Cubic RaHfO3 from first principles

The starting structure is a guess, made by putting other elements into another crystal's structure, with its cell estimated from like compounds, by learned potentials and a fit to DFT's volumes.

r2SCAN: meta-GGA DFT (our DFT code), gave the structure
HSE06: hybrid DFT (our DFT code), at the r2SCAN geometry
PBEsol: plane-wave DFT (our DFT code), relaxed for itself
PET-MAD-S 1.6: machine-learned potential, relaxed for itself

Computing times, on virtual CPUs of a shared AMD EPYC server
Method | k-points | One run
r2SCAN (our DFT code) | 6×6×6 | 22 s on 1 CPU
PBEsol (our DFT code) | 6×6×6 | 13 s on 1 CPU
OFR2 (VASP) | 6×6×6 | not given
r2SCAN+D3(BJ)-ATM (our DFT code) | 6×6×6 | 11 s on 1 CPU
DD-r2SCANH (VASP) | 3×3×3 | not given
HSE06 (our DFT code) | 4×4×4 | 42 s on 1 CPU
HSE06+BSE (VASP) | 7×7×7 | not given
PET-MAD-S 1.6 | n/a | 1.2 s on 1 CPU
One run is the wall time to compute the 5-atom cell from scratch, at fixed geometry with those k-points, plus any analysis of its bands, orbitals and charges, which differs between methods. One run of DD-r2SCANH (VASP) leaves out the run for its permittivity. Semilocal runs correct the energies, forces and stresses of HSE06 (our DFT code) for a coarse k-mesh, and a single run's time leaves them out. The time of a method with +BSE in its name includes its semilocal bands and screening, but not the run whose gap it borrows.

Spin-orbit coupling is left out of the properties listed below, though the crystal holds Ra. A static permittivity above about 25 can be sensitive to the pseudopotential for Hf. Programs then differ by 10 to 40%, and two that agree can share an error. The HSE06 k-mesh is coarse, which can put its gap about 0.05 eV off.

The crystal is cubic (Pm-3m). Its primitive cell in fractional coordinates:
a, b, c = 4.218, 4.218, 4.218 Å; α, β, γ = 90°, 90°, 90°
O 0 0.5 0.5
O 0.5 0 0.5
O 0.5 0.5 0
Hf 0.5 0.5 0.5
Ra 0 0 0

Hf has 6 O at 2.11 Å.

At 0 K, r2SCAN finds no imaginary vibration at the zone centre.

Property | r2SCAN | HSE06 | PBEsol | PET-MAD-S 1.6
Band gap (eV) | 4.21 | 5.21 | 3.61 | n/a
Formation energy (eV/atom) | −3.569 | n/a | −3.346 | n/a
Volume per atom (Å³) | 15.01 | n/a | 14.78 | 15.30
Mean static permittivity | 34.9 | n/a | 38.5 | n/a
Bulk modulus (GPa) | n/a | n/a | 167 | 147
Harmonic-mean electron mass (m_e) | 0.510 | 0.483 | 0.480 | n/a
Mean electronic permittivity | 4.40 | n/a | 4.84 | n/a
Shear modulus (GPa) | n/a | n/a | 105 | 81

In r2SCAN the valence edge is mainly O p; the conduction edge is mainly Hf d. In VASP, PBEsol gives a mean static permittivity of 34.5 (while in our DFT code it gives 38.5). Excitons were added by the Bethe-Salpeter equation (HSE06+BSE, in VASP), on r2SCAN bands moved rigidly to the gap of HSE06. The equation's k-mesh and limited bands can put its refractive index 5% off, or 10% near the absorption edge. HSE06's gap is often 1 to 3 eV too narrow in a wide-gap crystal, and about 1 eV in a thin film, which puts the excitons too low by as much, and an index up to 15% too high. In HSE06+BSE, the mean refractive index at 589 nm is 2.14.